Relaxed structures from a DFT study of Bi on W's site at the 1/2⟨111⟩ 71° mixed dislocation in W (Im-3m)

They can include metastable forms and reference structures, such as a clean host or a free molecule. Learned potentials proposed many of the starting structures, and made any amorphous part.

The defect in the dipole's cell (BiW608), relaxed in PBEsol with the first 423 atoms held:
609
Lattice="37.532 0 -0.4553 1.2473 31.2353 0.4388 0 0 8.1959" pbc="T T T"
W 36.922 8.81 -0.157
W 33.022 10.916 -0.154
W 36.726 13.341 -0.213
W 33.29 2.059 -0.055
W 29.279 4.149 -0.1
W 21.42 4.219 -0.142
W 37.208 4.397 -0.07
W 25.363 6.362 -0.116
W 33.159 6.452 -0.11
W 17.566 6.561 -0.118
W 29.231 8.595 -0.12
W 21.526 8.669 -0.101
W 25.385 10.83 -0.106
W 17.797 11.057 -0.054
W 29.192 13.066 -0.135
W 21.614 13.177 -0.065
W 37.399 0.061 0.01
W 13.908 8.953 -0.039
W 6.756 9.249 0.12
W 10.371 11.446 0.058
W 6.653 13.708 0.131
W 2.994 11.273 0.212
W 3.523 6.744 0.343
W 3.838 2.419 0.469
W 7.911 0.322 0.568
W 7.907 4.784 0.565
W 15.943 0.062 0.672
W 11.978 2.424 0.666
W 35.546 11.012 0.735
W 35.432 15.554 0.689
W 24.043 4.155 0.781
W 31.907 4.207 0.823
W 16.131 4.413 0.751
W 27.957 6.356 0.797
W 20.171 6.474 0.792
W 35.771 6.537 0.798
W 12.288 6.76 0.789
W 24.091 8.611 0.802
W 31.803 8.641 0.783
W 16.423 8.842 0.838
W 27.934 10.818 0.79
W 20.313 10.959 0.836
W 24.13 13.098 0.822
W 31.718 13.124 0.751
W 35.968 2.169 0.872
W 12.826 11.303 0.92
W 16.62 13.393 0.892
W 16.709 17.959 0.935
W 9.076 9.259 1.008
W 9.16 13.718 0.997
W 12.926 15.843 0.955
W 9.161 18.182 1.005
W 5.337 20.39 1.029
W 12.977 20.359 0.983
W 1.452 22.523 1.033
W 9.16 22.655 1.008
W 13.052 24.835 1.013
W 5.264 24.85 1.003
W 1.271 26.945 0.972
W 9.16 27.111 1.008
W 5.193 29.272 0.968
W 13.122 29.267 1.047
W 5.451 11.428 1.072
W 1.678 13.475 1.123
W 5.385 15.907 1.051
W 1.591 18.018 1.079
W 1.912 8.925 1.174
W 2.36 4.516 1.311
W 6.277 6.861 1.318
W 2.561 0.18 1.399
W 6.558 2.53 1.437
W 37.383 29.07 1.386
W 10.575 0.283 1.526
W 37.806 20.226 1.523
W 37.581 24.701 1.46
W 14.682 2.297 1.61
W 10.719 4.663 1.593
W 34.229 13.221 1.635
W 37.92 15.684 1.569
W 26.66 4.128 1.707
W 18.784 4.309 1.671
W 34.549 4.293 1.742
W 22.768 6.404 1.702
W 30.556 6.389 1.712
W 14.949 6.658 1.708
W 26.66 8.584 1.707
W 18.968 8.748 1.732
W 34.368 8.715 1.682
W 30.483 10.849 1.685
W 22.843 10.88 1.731
W 26.659 13.057 1.709
W 11.452 9.096 1.848
W 15.3 11.17 1.795
W 19.111 13.28 1.779
W 15.421 15.735 1.838
W 7.911 11.514 1.931
W 11.654 13.638 1.864
W 7.902 15.95 1.929
W 11.69 18.141 1.892
W 15.507 20.279 1.878
W 7.886 20.421 1.924
W 4.017 22.598 1.932
W 11.729 22.629 1.912
W 15.649 24.765 1.923
W 7.863 24.883 1.917
W 3.912 27.032 1.891
W 11.777 27.084 1.933
W 7.839 29.327 1.903
W 4.376 9.074 2.019
W 4.16 13.613 1.998
W 4.102 18.114 1.963
W 15.78 29.173 1.978
W 0.517 11.131 2.072
W 0.861 6.637 2.158
W 35.952 31.177 2.249
W 5.245 0.282 2.342
W 1.129 2.289 2.257
W 5.096 4.655 2.27
W 9.261 2.533 2.429
W 13.256 0.18 2.469
W 17.369 2.176 2.541
W 9.531 6.867 2.54
W 36.726 13.341 2.519
W 32.94 15.429 2.542
W 36.627 17.897 2.471
W 29.279 4.149 2.632
W 21.42 4.219 2.59
W 13.451 4.529 2.555
W 25.363 6.362 2.616
W 33.159 6.452 2.622
W 17.566 6.561 2.614
W 29.231 8.595 2.612
W 21.526 8.669 2.631
W 36.922 8.81 2.575
W 25.385 10.83 2.626
W 33.022 10.916 2.578
W 29.192 13.066 2.597
W 37.399 0.061 2.742
W 33.29 2.059 2.677
W 37.208 4.397 2.662
W 13.908 8.953 2.693
W 17.797 11.057 2.678
W 21.614 13.177 2.667
W 14.137 13.515 2.74
W 17.91 15.619 2.723
W 10.371 11.446 2.79
W 10.42 15.925 2.807
W 14.206 18.062 2.78
W 6.628 18.173 2.849
W 10.435 20.409 2.82
W 6.588 22.644 2.835
W 14.294 22.57 2.815
W 2.66 24.786 2.824
W 10.456 24.877 2.831
W 6.541 27.09 2.815
W 2.529 29.18 2.769
W 10.478 29.326 2.844
W 6.756 9.249 2.852
W 2.994 11.273 2.944
W 6.653 13.708 2.863
W 2.88 15.809 2.904
W 2.798 20.323 2.869
W 14.401 27.02 2.856
W 3.523 6.744 3.075
W 3.838 2.419 3.201
W 7.911 0.322 3.3
W 7.907 4.784 3.297
W 15.943 0.062 3.404
W 11.978 2.424 3.398
W 35.432 15.554 3.421
W 24.043 4.155 3.513
W 16.131 4.413 3.483
W 27.957 6.356 3.529
W 20.171 6.474 3.524
W 35.771 6.537 3.53
W 12.288 6.76 3.521
W 24.091 8.611 3.534
W 31.803 8.641 3.515
W 27.934 10.818 3.522
W 35.546 11.012 3.467
W 31.718 13.124 3.483
W 35.968 2.169 3.604
W 31.907 4.207 3.555
W 16.423 8.842 3.57
W 20.313 10.959 3.568
W 24.13 13.098 3.554
W 16.62 13.393 3.624
W 9.076 9.259 3.741
W 12.826 11.303 3.652
W 9.16 13.718 3.729
W 12.926 15.843 3.687
W 16.709 17.959 3.667
W 9.161 18.182 3.737
W 12.977 20.359 3.715
W 9.16 22.655 3.74
W 13.052 24.835 3.745
W 5.264 24.85 3.735
W 1.271 26.945 3.704
W 9.16 27.111 3.74
W 5.193 29.272 3.7
W 5.451 11.428 3.804
W 5.385 15.907 3.783
W 1.591 18.018 3.811
W 5.337 20.39 3.761
W 1.452 22.523 3.765
W 13.122 29.267 3.779
W 1.912 8.925 3.906
W 1.678 13.475 3.855
W 2.36 4.516 4.043
W 6.277 6.861 4.05
W 2.561 0.18 4.131
W 37.383 29.07 4.118
W 6.558 2.53 4.169
W 37.581 24.701 4.192
W 10.576 0.283 4.258
W 14.682 2.297 4.342
W 10.719 4.663 4.325
W 37.92 15.684 4.301
W 37.806 20.226 4.255
W 26.66 4.128 4.439
W 18.784 4.309 4.403
W 22.768 6.404 4.434
W 30.556 6.389 4.444
W 14.949 6.658 4.44
W 26.66 8.584 4.439
W 34.368 8.715 4.414
W 30.483 10.849 4.417
W 26.659 13.057 4.441
W 34.229 13.221 4.367
W 34.549 4.293 4.474
W 18.968 8.748 4.464
W 22.843 10.88 4.463
W 15.3 11.17 4.526
W 19.111 13.28 4.511
W 11.452 9.096 4.58
W 11.655 13.638 4.596
W 15.421 15.735 4.57
W 11.69 18.141 4.624
W 15.507 20.279 4.61
W 11.729 22.629 4.644
W 7.863 24.883 4.649
W 3.912 27.032 4.623
W 7.839 29.327 4.635
W 7.911 11.514 4.663
W 4.16 13.613 4.73
W 7.902 15.95 4.661
W 4.102 18.114 4.695
W 7.886 20.421 4.656
W 4.017 22.598 4.664
W 15.649 24.765 4.655
W 11.777 27.084 4.665
W 15.78 29.173 4.71
W 4.376 9.074 4.751
W 0.517 11.131 4.804
W 0.861 6.637 4.89
W 1.129 2.289 4.989
W 5.096 4.655 5.002
W 35.952 31.177 4.981
W 5.245 0.282 5.074
W 13.256 0.18 5.201
W 9.261 2.533 5.161
W 36.627 17.897 5.203
W 17.369 2.176 5.273
W 21.42 4.219 5.322
W 13.451 4.529 5.287
W 25.363 6.362 5.348
W 17.566 6.561 5.346
W 9.53 6.866 5.272
W 29.231 8.595 5.344
W 36.922 8.81 5.307
W 33.022 10.916 5.31
W 29.192 13.066 5.329
W 36.726 13.341 5.251
W 32.94 15.429 5.274
W 33.29 2.059 5.409
W 29.279 4.149 5.364
W 37.207 4.397 5.394
W 33.159 6.452 5.354
W 21.526 8.669 5.363
W 13.908 8.953 5.425
W 25.385 10.83 5.358
W 17.797 11.057 5.41
W 21.614 13.177 5.399
W 37.399 0.061 5.474
W 10.371 11.446 5.522
W 14.137 13.515 5.472
W 17.91 15.619 5.455
W 10.42 15.925 5.539
W 14.206 18.062 5.511
W 14.294 22.57 5.547
W 6.541 27.09 5.547
W 2.529 29.18 5.501
W 6.756 9.249 5.584
W 6.653 13.708 5.595
W 2.88 15.809 5.636
W 6.628 18.173 5.581
W 2.798 20.323 5.601
W 10.435 20.409 5.552
W 6.588 22.644 5.567
W 2.66 24.786 5.556
W 10.456 24.877 5.563
W 14.401 27.02 5.588
W 10.478 29.326 5.576
W 2.994 11.273 5.676
W 3.523 6.744 5.807
W 3.838 2.419 5.933
W 7.911 0.322 6.032
W 7.907 4.784 6.029
W 15.943 0.062 6.136
W 11.978 2.424 6.13
W 24.043 4.155 6.245
W 16.131 4.413 6.215
W 31.803 8.641 6.246
W 35.546 11.012 6.199
W 31.718 13.124 6.215
W 35.432 15.554 6.153
W 35.968 2.169 6.336
W 31.907 4.207 6.287
W 27.957 6.356 6.261
W 20.171 6.474 6.256
W 35.771 6.537 6.262
W 12.288 6.76 6.253
W 24.091 8.611 6.266
W 16.423 8.842 6.302
W 27.934 10.818 6.254
W 20.313 10.959 6.3
W 24.13 13.098 6.286
W 12.826 11.303 6.384
W 16.62 13.393 6.356
W 12.926 15.843 6.419
W 16.709 17.959 6.399
W 12.977 20.359 6.447
W 1.271 26.945 6.436
W 5.193 29.272 6.432
W 9.076 9.26 6.472
W 5.451 11.428 6.536
W 9.16 13.718 6.46
W 5.385 15.907 6.515
W 1.591 18.018 6.543
W 9.161 18.182 6.469
W 5.337 20.39 6.493
W 1.452 22.523 6.497
W 9.16 22.655 6.472
W 13.052 24.835 6.477
W 5.264 24.85 6.467
W 9.16 27.111 6.472
W 13.122 29.267 6.511
W 1.912 8.925 6.638
W 1.678 13.475 6.587
W 2.36 4.516 6.775
W 6.277 6.861 6.782
W 2.561 0.18 6.863
W 6.558 2.53 6.901
W 37.581 24.701 6.924
W 37.383 29.07 6.85
W 10.575 0.283 6.99
W 37.92 15.684 7.033
W 37.806 20.226 6.987
W 14.682 2.297 7.074
W 18.784 4.309 7.135
W 10.719 4.663 7.057
W 34.368 8.715 7.146
W 30.483 10.849 7.149
W 34.229 13.221 7.099
W 26.66 4.128 7.171
W 34.549 4.293 7.206
W 22.768 6.404 7.166
W 30.556 6.389 7.176
W 14.949 6.658 7.172
W 26.66 8.584 7.171
W 18.968 8.748 7.196
W 22.843 10.88 7.195
W 26.659 13.057 7.173
W 19.111 13.28 7.243
W 11.452 9.096 7.312
W 15.3 11.17 7.259
W 11.654 13.638 7.328
W 15.421 15.735 7.302
W 15.507 20.279 7.342
W 7.911 11.514 7.395
W 7.902 15.95 7.393
W 4.102 18.114 7.427
W 11.69 18.141 7.356
W 7.886 20.421 7.388
W 4.017 22.598 7.396
W 11.729 22.629 7.376
W 15.649 24.765 7.387
W 7.863 24.883 7.381
W 3.912 27.032 7.355
W 11.777 27.084 7.397
W 15.78 29.173 7.442
W 7.839 29.327 7.367
W 4.376 9.074 7.483
W 0.517 11.131 7.536
W 4.16 13.613 7.462
W 0.861 6.637 7.622
W 1.129 2.289 7.721
W 5.096 4.655 7.734
W 35.952 31.177 7.713
W 5.245 0.282 7.806
W 13.256 0.18 7.933
W 9.261 2.532 7.893
W 36.627 17.897 7.935
W 17.369 2.176 8.005
W 13.451 4.529 8.019
W 9.531 6.866 8.004
W 32.94 15.429 8.006
W 14.137 13.515 8.204
W 17.91 15.619 8.187
W 14.206 18.062 8.244
W 2.529 29.18 8.234
W 10.42 15.925 8.271
W 6.628 18.173 8.313
W 2.798 20.323 8.333
W 10.435 20.409 8.284
W 6.588 22.644 8.299
W 14.294 22.57 8.279
W 2.66 24.786 8.288
W 10.456 24.877 8.295
W 14.401 27.02 8.32
W 6.541 27.09 8.279
W 10.478 29.326 8.308
W 2.88 15.809 8.368
W 25.342 1.913 -0.126
Bi 26.637 24.375 0.242
W 22.364 26.702 0.166
W 26.572 28.703 0.304
W 22.567 31.056 0.251
W 30.583 30.969 0.376
W 30.784 26.612 0.462
W 34.701 28.957 0.459
W 35.302 20.107 0.639
W 34.973 24.602 0.556
W 20.041 2.065 0.737
W 31.658 17.631 0.712
W 31.442 22.169 0.675
W 27.98 1.915 0.814
W 27.92 15.287 0.783
W 24.159 17.586 0.847
W 27.9 19.718 0.781
W 20.397 15.498 0.874
W 20.506 20.058 0.918
W 24.306 22.093 0.863
W 16.846 22.491 0.982
W 20.853 24.575 1.015
W 17.036 26.931 1.044
W 21.14 28.94 1.107
W 25.07 26.597 1.168
W 25.249 30.951 1.194
W 29.299 28.736 1.296
W 33.266 31.068 1.318
W 29.694 24.375 1.434
W 33.483 26.732 1.407
W 33.91 22.314 1.532
W 34.141 17.764 1.589
W 30.361 19.819 1.636
W 22.7 1.97 1.67
W 30.628 1.972 1.748
W 30.436 15.333 1.661
W 26.658 17.514 1.712
W 26.7 21.949 1.707
W 22.893 15.389 1.756
W 19.195 17.841 1.821
W 22.981 19.924 1.788
W 19.383 22.392 1.876
W 23.496 24.461 1.934
W 19.686 26.826 1.966
W 19.878 31.178 2.044
W 23.842 28.813 2.057
W 27.979 26.481 2.205
W 27.915 30.918 2.155
W 36.151 26.844 2.33
W 32.001 28.838 2.256
W 36.432 22.426 2.414
W 32.329 24.499 2.371
W 32.82 19.969 2.496
W 25.342 1.912 2.606
W 25.4 15.308 2.637
W 29.166 17.532 2.578
W 29.043 22.012 2.578
W 21.676 17.713 2.703
W 25.438 19.771 2.651
W 18.017 20.179 2.768
W 21.882 22.273 2.758
W 18.248 24.678 2.832
W 22.36 26.704 2.902
W 18.453 29.063 2.907
W 26.268 24.384 3.018
W 26.574 28.703 3.036
W 22.565 31.058 2.984
W 30.584 30.97 3.11
W 30.765 26.608 3.198
W 34.7 28.957 3.191
W 34.973 24.602 3.288
W 31.659 17.631 3.445
W 35.301 20.107 3.371
W 31.435 22.173 3.407
W 27.98 1.916 3.545
W 20.042 2.064 3.47
W 27.92 15.287 3.515
W 27.9 19.725 3.505
W 20.397 15.499 3.606
W 24.158 17.587 3.576
W 20.509 20.059 3.648
W 24.335 22.126 3.59
W 16.846 22.49 3.714
W 20.862 24.577 3.742
W 17.035 26.932 3.776
W 21.14 28.942 3.839
W 25.089 26.587 3.878
W 25.247 30.951 3.927
W 29.277 28.713 4.019
W 33.268 31.069 4.049
W 33.48 26.73 4.137
W 29.627 24.379 4.155
W 34.141 17.765 4.321
W 33.91 22.314 4.263
W 22.701 1.97 4.402
W 30.436 15.332 4.393
W 26.66 17.512 4.444
W 30.359 19.824 4.367
W 26.71 21.937 4.433
W 30.629 1.973 4.481
W 22.892 15.388 4.488
W 22.98 19.919 4.519
W 19.195 17.841 4.553
W 19.38 22.394 4.608
W 23.509 24.468 4.671
W 19.686 26.824 4.699
W 23.849 28.805 4.796
W 19.878 31.177 4.777
W 27.948 26.442 4.905
W 27.916 30.916 4.887
W 32.002 28.839 4.985
W 36.432 22.426 5.146
W 32.332 24.497 5.1
W 36.152 26.844 5.062
W 32.821 19.969 5.228
W 25.343 1.911 5.338
W 29.167 17.531 5.309
W 29.043 22.011 5.318
W 25.4 15.309 5.368
W 21.676 17.711 5.435
W 25.432 19.767 5.377
W 18.017 20.179 5.499
W 21.885 22.271 5.478
W 26.242 24.321 5.597
W 18.247 24.679 5.564
W 22.364 26.71 5.63
W 18.452 29.063 5.639
W 22.568 31.057 5.714
W 26.571 28.703 5.762
W 30.587 30.976 5.836
W 30.78 26.606 5.915
W 34.7 28.957 5.921
W 34.974 24.601 6.019
W 35.302 20.107 6.103
W 31.442 22.168 6.136
W 20.042 2.065 6.202
W 27.92 15.287 6.247
W 31.659 17.631 6.176
W 27.901 19.718 6.238
W 27.981 1.917 6.277
W 20.397 15.499 6.339
W 24.16 17.585 6.308
W 24.314 22.108 6.32
W 20.506 20.057 6.38
W 16.846 22.49 6.446
W 20.866 24.577 6.476
W 17.035 26.932 6.508
W 25.094 26.553 6.603
W 21.14 28.941 6.571
W 29.3 28.737 6.746
W 25.25 30.951 6.659
W 33.268 31.07 6.782
W 29.682 24.371 6.883
W 33.484 26.732 6.87
W 33.911 22.313 6.995
W 22.7 1.969 7.134
W 30.436 15.333 7.125
W 34.141 17.765 7.053
W 30.36 19.822 7.1
W 30.63 1.974 7.213
W 22.892 15.388 7.221
W 26.659 17.513 7.176
W 22.974 19.907 7.25
W 26.687 21.916 7.153
W 19.196 17.84 7.285
W 19.382 22.392 7.338
W 23.479 24.45 7.39
W 19.688 26.826 7.43
W 23.845 28.812 7.519
W 19.879 31.177 7.509
W 28.079 26.572 7.603
W 27.914 30.921 7.619
W 32.005 28.839 7.716
W 32.341 24.497 7.831
W 36.153 26.844 7.794
W 36.432 22.426 7.878
W 29.166 17.532 8.041
W 32.822 19.968 7.96
W 29.054 21.987 8.038
W 25.4 15.308 8.101
W 25.434 19.766 8.109
W 21.677 17.712 8.168
W 18.017 20.18 8.231
W 21.878 22.266 8.213
W 18.25 24.678 8.294
W 18.452 29.063 8.37
